Relaxed structures from a DFT study of one Cd atom on free-standing graphene with a Stone-Wales defect

They can include metastable forms and reference structures, such as a clean host or a free molecule. Learned potentials proposed many of the starting structures, and made any amorphous part.

A slab (C72Cd), relaxed in r2SCAN+rVV10:
73
Lattice="14.7285 0 0 -7.3642 12.7552 0 0 0 14" pbc="T T F"
C 6.664 10.118 5.306
C 5.43 10.83 5.304
C 6.721 8.745 5.383
C 4.212 10.194 5.38
C 5.491 8.078 5.476
C 4.249 8.795 5.475
C 7.745 10.953 5.532
C 5.612 12.185 5.53
C 7.978 8.125 5.569
C 3.047 10.972 5.566
C 11.816 0.288 5.714
C 5.538 6.709 5.733
C 8.015 6.715 5.712
C 3.04 8.151 5.733
C 9.153 8.92 5.682
C 1.807 10.299 5.711
C -5.66 10.378 5.716
C 7.072 12.251 5.69
C 3.147 12.387 5.68
C 9.275 0.356 5.828
C 6.79 6.016 5.792
C 9.252 6.021 5.835
C -4.331 8.211 5.829
C 1.815 8.889 5.791
C 0.588 11.023 5.833
C 11.829 1.721 5.928
C 9.307 1.767 5.911
C 10.57 2.447 5.936
C 9.286 4.598 5.913
C 10.449 6.769 5.878
C -3.124 8.944 5.912
C -0.662 10.342 5.913
C -3.166 10.379 5.937
C -4.425 11.105 5.929
C 0.637 12.434 5.877
C 6.767 0.392 6.009
C 8.066 2.485 5.986
C 8.054 3.901 5.956
C 10.529 3.882 5.97
C 6.818 4.615 5.968
C -3.044 6.057 6.01
C 4.323 6.058 5.984
C 3.084 6.773 5.984
C -1.882 8.228 5.986
C 0.587 8.213 5.967
C -0.65 8.926 5.956
C -1.903 11.059 5.97
C 0.332 0.576 6.137
C 6.817 1.804 6.065
C 13.064 2.448 6.138
C 5.591 3.939 6.147
C 11.735 4.615 6.051
C -1.847 6.806 6.065
C 0.615 6.812 6.147
C -4.413 12.538 6.138
C -1.871 12.471 6.051
C 4.256 0.439 6.192
C 5.598 2.527 6.201
C -1.749 3.906 6.192
C 4.367 4.678 6.22
C -0.611 6.112 6.201
C 1.867 6.121 6.22
C 1.791 0.641 6.308
C -0.341 1.872 6.308
C 4.357 1.852 6.324
C -0.575 4.699 6.324
C 1.972 1.992 6.549
C 3.19 2.628 6.509
C 0.738 2.704 6.549
C 3.154 4.029 6.451
C 0.681 4.077 6.509
C 1.912 4.747 6.451
Cd 5.729 10.176 8.696

A slab (C72Cd), relaxed in r2SCAN+rVV10:
73
Lattice="14.7285 0 0 -7.3642 12.7552 0 0 0 14" pbc="T T F"
C 6.653 10.123 5.31
C 5.419 10.836 5.307
C 6.711 8.75 5.384
C 4.201 10.199 5.378
C 5.48 8.082 5.476
C 4.238 8.799 5.473
C 7.734 10.958 5.544
C 5.601 12.19 5.541
C 7.967 8.13 5.575
C 3.035 10.978 5.569
C 11.806 0.293 5.727
C 5.526 6.713 5.74
C 8.004 6.72 5.722
C 3.029 8.155 5.737
C 9.142 8.925 5.692
C 1.796 10.304 5.715
C -5.671 10.383 5.729
C 7.061 12.256 5.706
C 3.136 12.392 5.688
C 9.264 0.361 5.842
C 6.779 6.021 5.803
C 9.241 6.026 5.849
C -4.342 8.216 5.844
C 1.803 8.893 5.797
C 0.577 11.028 5.843
C 11.818 1.726 5.946
C 9.296 1.772 5.929
C 9.275 4.603 5.931
C 10.438 6.775 5.894
C -3.135 8.949 5.928
C -0.673 10.347 5.926
C -4.436 11.111 5.946
C 0.626 12.44 5.891
C 6.756 0.397 6.029
C 8.055 2.49 6.007
C 10.56 2.452 5.955
C 8.043 3.906 5.976
C 10.518 3.887 5.99
C 6.807 4.621 5.986
C -3.055 6.062 6.03
C 4.312 6.063 5.998
C 3.073 6.778 5.997
C -1.893 8.234 6.003
C 0.577 8.217 5.981
C -0.661 8.931 5.97
C -3.178 10.384 5.953
C -1.915 11.065 5.987
C 6.806 1.809 6.088
C 11.724 4.62 6.072
C -1.858 6.811 6.086
C -1.882 12.476 6.071
C 4.245 0.444 6.215
C 0.321 0.58 6.158
C 5.587 2.532 6.227
C 13.053 2.453 6.16
C -1.76 3.911 6.216
C 5.58 3.944 6.17
C 4.356 4.684 6.243
C -0.622 6.117 6.224
C 1.857 6.127 6.241
C 0.604 6.817 6.166
C -4.424 12.544 6.16
C 1.78 0.646 6.331
C -0.352 1.877 6.331
C 4.346 1.857 6.351
C -0.586 4.705 6.35
C 3.179 2.634 6.537
C 3.143 4.035 6.479
C 0.67 4.083 6.537
C 1.901 4.753 6.478
C 1.961 1.997 6.576
C 0.727 2.709 6.576
Cd 5.652 10.073 8.693

A slab (C72Cd), relaxed in r2SCAN+rVV10:
73
Lattice="14.7285 0 0 -7.3642 12.7552 0 0 0 14" pbc="T T F"
C 6.673 10.11 5.308
C 5.439 10.823 5.304
C 5.5 8.069 5.441
C 6.731 8.737 5.366
C 4.257 8.786 5.438
C 4.221 10.186 5.359
C 7.753 10.943 5.549
C 5.62 12.175 5.545
C 7.987 8.117 5.557
C 3.055 10.964 5.551
C 11.825 0.278 5.723
C 5.546 6.698 5.694
C 8.024 6.706 5.693
C 3.047 8.141 5.694
C 9.161 8.911 5.682
C 1.815 10.29 5.691
C -5.652 10.368 5.727
C 7.08 12.24 5.714
C 3.156 12.378 5.678
C 9.284 0.346 5.826
C 6.798 6.007 5.762
C 9.26 6.012 5.824
C -4.322 8.202 5.83
C 1.822 8.879 5.762
C 0.596 11.014 5.823
C 11.838 1.711 5.938
C 9.316 1.758 5.91
C 10.579 2.438 5.939
C 8.063 3.891 5.941
C 6.826 4.606 5.943
C 9.295 4.589 5.904
C 4.331 6.048 5.944
C 3.092 6.763 5.945
C 10.457 6.76 5.874
C 0.596 8.203 5.945
C -3.116 8.935 5.913
C -0.641 8.917 5.944
C -0.653 10.333 5.905
C -3.158 10.37 5.941
C -4.417 11.096 5.94
C 0.646 12.425 5.872
C 6.776 0.383 6.006
C 8.075 2.475 5.977
C 10.537 3.873 5.969
C -3.036 6.048 6.009
C -1.874 8.22 5.981
C -1.895 11.05 5.97
C 6.825 1.794 6.057
C 13.073 2.439 6.149
C 5.599 3.93 6.122
C 11.743 4.606 6.052
C -1.839 6.797 6.061
C 0.623 6.803 6.125
C -4.404 12.529 6.149
C -1.863 12.462 6.051
C 4.265 0.43 6.194
C 0.34 0.566 6.158
C 5.607 2.518 6.187
C -1.74 3.897 6.196
C 4.375 4.669 6.189
C -0.603 6.103 6.191
C 1.876 6.112 6.191
C 1.8 0.632 6.322
C 4.366 1.844 6.318
C -0.333 1.864 6.321
C -0.566 4.691 6.32
C 3.163 4.022 6.43
C 1.921 4.739 6.431
C 3.199 2.622 6.5
C 0.691 4.07 6.502
C 1.982 1.985 6.553
C 0.748 2.697 6.553
Cd 5.421 9.905 8.696

A slab (C72Cd), relaxed in r2SCAN+rVV10:
73
Lattice="14.7285 0 0 -7.3642 12.7552 0 0 0 14" pbc="T T F"
C 6.646 10.137 5.315
C 5.412 10.85 5.315
C 5.472 8.094 5.419
C 4.23 8.812 5.419
C 6.704 8.763 5.358
C 4.193 10.213 5.358
C 7.959 8.142 5.553
C 3.027 10.989 5.553
C 7.725 10.968 5.569
C 5.592 12.199 5.569
C 11.796 0.302 5.745
C 6.769 6.03 5.736
C 5.517 6.721 5.66
C 7.995 6.729 5.681
C 3.018 8.164 5.66
C 1.793 8.903 5.736
C 9.132 8.935 5.69
C 1.786 10.314 5.682
C -5.681 10.392 5.745
C 7.051 12.263 5.745
C 3.128 12.402 5.69
C 9.255 0.37 5.836
C 9.231 6.036 5.821
C -4.352 8.226 5.836
C 0.568 11.037 5.821
C 9.287 1.781 5.918
C 8.034 3.915 5.932
C 6.797 4.629 5.918
C 9.266 4.613 5.902
C 4.3 6.069 5.899
C 3.062 6.784 5.899
C 10.428 6.784 5.877
C 0.567 8.226 5.919
C -0.67 8.94 5.932
C -3.145 8.959 5.918
C -0.682 10.356 5.902
C 0.617 12.448 5.877
C 6.747 0.406 6.01
C 11.808 1.735 5.959
C 8.046 2.499 5.975
C 10.55 2.462 5.952
C 10.508 3.897 5.977
C -3.065 6.072 6.01
C -1.903 8.243 5.975
C -3.187 10.393 5.952
C -4.446 11.119 5.959
C -1.923 11.074 5.977
C 6.796 1.818 6.053
C 5.57 3.953 6.093
C 11.714 4.63 6.058
C 4.345 4.691 6.149
C 1.847 6.134 6.149
C -1.868 6.82 6.053
C 0.594 6.825 6.093
C -1.891 12.485 6.058
C 4.236 0.453 6.203
C 0.31 0.588 6.192
C 5.577 2.542 6.173
C 13.043 2.463 6.169
C -1.77 3.921 6.203
C -0.631 6.126 6.173
C -4.433 12.552 6.169
C 1.772 0.656 6.347
C -0.362 1.888 6.347
C 4.337 1.868 6.311
C -0.594 4.715 6.311
C 3.134 4.046 6.398
C 1.893 4.763 6.398
C 3.171 2.647 6.488
C 0.663 4.095 6.488
C 1.954 2.011 6.561
C 0.721 2.723 6.561
Cd 5.768 10.021 8.685

A slab (C72Cd), relaxed in r2SCAN+rVV10:
73
Lattice="14.7285 0 0 -7.3642 12.7552 0 0 0 14" pbc="T T F"
Cd 1.466 2.598 5.307
C 6.697 8.676 7.543
C 6.639 10.048 7.48
C 4.189 10.124 7.542
C 5.405 10.76 7.479
C 5.467 8.009 7.621
C 4.226 8.726 7.62
C 7.954 8.055 7.718
C 3.022 10.902 7.716
C 7.721 10.882 7.695
C 5.587 12.114 7.695
C 7.99 6.644 7.849
C 9.128 8.849 7.83
C 1.782 10.228 7.845
C 3.123 12.317 7.829
C 11.791 0.217 7.868
C 6.765 5.945 7.917
C 5.513 6.636 7.856
C 3.014 8.079 7.853
C 1.789 8.817 7.912
C -5.685 10.307 7.868
C 7.048 12.18 7.85
C 9.25 0.285 7.968
C 9.282 1.696 8.047
C 9.261 4.527 8.045
C 9.226 5.95 7.969
C 10.424 6.699 8.013
C -4.355 8.14 7.968
C -3.149 8.874 8.044
C -0.687 10.271 8.041
C 0.562 10.952 7.966
C 0.612 12.363 8.012
C 6.742 0.321 8.14
C 11.804 1.651 8.073
C 8.041 2.414 8.113
C 10.545 2.377 8.074
C 8.029 3.83 8.082
C 10.503 3.811 8.104
C 6.792 4.544 8.086
C -3.07 5.986 8.139
C 4.296 5.984 8.089
C 3.058 6.699 8.088
C 0.562 8.141 8.081
C -1.907 8.157 8.109
C -0.675 8.855 8.076
C -3.191 10.308 8.072
C -4.449 11.035 8.072
C -1.928 10.989 8.102
C 6.791 1.732 8.19
C 11.71 4.544 8.183
C -1.872 6.734 8.187
C -1.897 12.4 8.182
C 4.231 0.368 8.324
C 0.308 0.507 8.291
C 13.039 2.378 8.281
C 5.572 2.456 8.318
C -1.774 3.835 8.324
C 5.565 3.867 8.258
C 4.34 4.605 8.324
C -0.637 6.04 8.315
C 1.841 6.047 8.321
C 0.589 6.739 8.253
C -4.437 12.468 8.28
C 4.331 1.782 8.448
C -0.6 4.629 8.447
C 1.767 0.571 8.456
C -0.366 1.802 8.456
C 3.165 2.559 8.634
C 0.656 4.008 8.634
C 3.128 3.958 8.561
C 1.886 4.675 8.561
C 1.948 1.923 8.692
C 0.714 2.635 8.693

A slab (C72Cd), relaxed in r2SCAN+rVV10:
73
Lattice="14.7285 0 0 -7.3642 12.7552 0 0 0 14" pbc="T T F"
Cd 1.916 1.657 5.267
C 6.636 10.063 7.532
C 5.403 10.775 7.531
C 5.464 8.022 7.615
C 4.222 8.739 7.614
C 6.694 8.691 7.567
C 4.185 10.14 7.565
C 7.95 8.068 7.749
C 3.018 10.915 7.746
C 5.508 6.647 7.834
C 3.008 8.09 7.83
C 7.715 10.894 7.773
C 5.583 12.125 7.772
C 11.786 0.228 7.936
C 6.76 5.955 7.911
C 7.986 6.655 7.865
C 1.783 8.829 7.904
C 9.123 8.861 7.88
C 1.777 10.241 7.861
C -5.69 10.318 7.937
C 7.041 12.188 7.944
C 3.118 12.328 7.88
C 9.245 0.296 8.016
C 9.221 5.961 7.998
C 3.051 6.708 8.05
C -4.361 8.151 8.013
C 0.558 10.963 7.996
C 9.277 1.707 8.094
C 11.798 1.661 8.138
C 8.036 2.425 8.145
C 10.54 2.388 8.127
C 8.024 3.841 8.101
C 10.498 3.822 8.148
C 9.256 4.538 8.075
C 6.787 4.554 8.083
C 4.29 5.993 8.052
C 10.418 6.71 8.051
C -1.912 8.168 8.135
C 0.556 8.151 8.073
C -3.154 8.885 8.089
C -0.68 8.866 8.092
C -3.196 10.319 8.126
C -0.692 10.282 8.071
C -4.454 11.044 8.142
C -1.933 10.999 8.148
C 0.608 12.374 8.054
C 6.737 0.332 8.18
C 6.787 1.743 8.219
C 5.559 3.877 8.247
C 11.704 4.556 8.222
C -3.075 5.997 8.173
C -1.877 6.745 8.208
C 0.584 6.749 8.236
C -1.901 12.41 8.229
C 13.033 2.389 8.34
C 5.567 2.467 8.33
C 4.333 4.615 8.293
C -0.64 6.051 8.317
C 1.835 6.057 8.287
C 4.227 0.379 8.374
C 0.301 0.515 8.385
C -1.779 3.847 8.362
C -4.442 12.477 8.351
C 1.763 0.581 8.534
C -0.371 1.815 8.522
C 4.327 1.794 8.472
C 3.123 3.97 8.539
C -0.603 4.641 8.457
C 1.882 4.687 8.534
C 3.161 2.574 8.644
C 0.654 4.021 8.631
C 1.945 1.939 8.733
C 0.712 2.651 8.723

A slab (C72Cd), relaxed in r2SCAN+rVV10:
73
Lattice="14.7285 0 0 -7.3642 12.7552 0 0 0 14" pbc="T T F"
Cd 6.741 11.698 5.317
C 6.762 0.379 8.641
C 9.216 0.379 8.637
C 6.762 1.796 8.636
C 9.217 1.796 8.631
C 11.671 1.796 8.645
C 5.534 2.505 8.642
C 7.989 2.505 8.629
C 10.444 2.505 8.633
C -1.83 3.922 8.642
C 5.534 3.922 8.639
C 7.989 3.922 8.628
C 10.444 3.922 8.629
C -0.603 4.631 8.646
C 4.307 4.631 8.644
C 6.762 4.631 8.633
C 9.216 4.631 8.627
C 11.671 4.631 8.634
C -3.057 6.048 8.636
C -0.602 6.048 8.643
C 1.852 6.048 8.647
C 4.307 6.048 8.644
C 6.762 6.048 8.638
C 9.217 6.048 8.633
C -1.83 6.757 8.64
C 0.625 6.757 8.645
C 3.08 6.757 8.647
C 5.534 6.757 8.644
C 7.989 6.757 8.64
C 10.444 6.757 8.637
C -4.285 8.174 8.647
C -1.83 8.174 8.644
C 0.625 8.174 8.645
C 3.08 8.174 8.648
C -3.057 8.883 8.649
C -0.603 8.883 8.645
C 1.852 8.883 8.646
C -0.602 10.3 8.646
C 1.852 10.3 8.646
C 0.625 11.009 8.643
C -1.83 12.426 8.65
C 0.625 12.426 8.639
C 3.08 12.426 8.647
C 1.852 0.38 8.675
C 4.307 0.379 8.657
C 11.671 0.379 8.655
C 14.126 0.38 8.678
C -0.602 1.797 8.665
C 1.852 1.796 8.667
C 4.307 1.796 8.653
C 0.625 2.505 8.663
C 3.08 2.505 8.657
C 12.898 2.505 8.65
C 0.625 3.922 8.653
C 3.08 3.922 8.651
C 1.852 4.631 8.651
C 5.534 8.174 8.653
C 7.989 8.174 8.653
C 4.307 8.883 8.654
C 6.762 8.883 8.662
C 9.216 8.883 8.657
C -5.512 10.3 8.67
C -3.057 10.3 8.656
C 4.307 10.3 8.66
C 6.762 10.3 8.677
C -4.285 11.009 8.666
C -1.83 11.009 8.651
C 3.08 11.009 8.651
C 5.534 11.009 8.674
C 7.989 11.009 8.681
C -6.739 12.426 8.683
C -4.284 12.426 8.668
C 5.534 12.426 8.673

A slab (C72), relaxed in r2SCAN+rVV10:
72
Lattice="14.7285 0 0 -7.3642 12.7552 0 0 0 14" pbc="T T F"
C 4.307 0.379 0.045
C 6.762 0.379 0.029
C 9.216 0.379 0.026
C 11.671 0.379 0.043
C 4.307 1.796 0.041
C 6.762 1.796 0.024
C 9.217 1.796 0.019
C 11.671 1.796 0.033
C 3.08 2.505 0.045
C 5.534 2.505 0.03
C 7.989 2.505 0.017
C 10.444 2.505 0.021
C 12.898 2.505 0.038
C -1.83 3.922 0.03
C 0.625 3.922 0.041
C 3.08 3.922 0.039
C 5.534 3.922 0.027
C 7.989 3.922 0.016
C 10.444 3.922 0.017
C -0.603 4.631 0.034
C 1.852 4.631 0.039
C 4.307 4.631 0.032
C 6.762 4.631 0.021
C 9.216 4.631 0.015
C 11.671 4.631 0.022
C -3.057 6.048 0.024
C -0.602 6.048 0.031
C 1.852 6.048 0.035
C 4.307 6.048 0.033
C 6.762 6.048 0.026
C 9.217 6.048 0.021
C -1.83 6.757 0.029
C 0.625 6.757 0.033
C 3.08 6.757 0.035
C 5.534 6.757 0.033
C 7.989 6.757 0.028
C 10.444 6.757 0.025
C -4.285 8.174 0.036
C -1.83 8.174 0.032
C 0.625 8.174 0.033
C 3.08 8.174 0.036
C 5.534 8.174 0.042
C 7.989 8.174 0.041
C -3.057 8.883 0.037
C -0.603 8.883 0.033
C 1.852 8.883 0.035
C 4.307 8.883 0.043
C 9.216 8.883 0.045
C -3.057 10.3 0.044
C -0.602 10.3 0.034
C 1.852 10.3 0.034
C 4.307 10.3 0.048
C -1.83 11.009 0.039
C 0.625 11.009 0.031
C 3.08 11.009 0.039
C -1.83 12.426 0.038
C 0.625 12.426 0.027
C 3.08 12.426 0.035
C 1.852 0.38 0.063
C 14.126 0.38 0.066
C -0.602 1.797 0.053
C 1.852 1.796 0.055
C 0.625 2.505 0.051
C 6.762 8.883 0.05
C -5.512 10.3 0.058
C 6.762 10.3 0.065
C -4.285 11.009 0.054
C 5.534 11.009 0.062
C 7.989 11.009 0.069
C -6.739 12.426 0.071
C -4.284 12.426 0.056
C 5.534 12.426 0.061
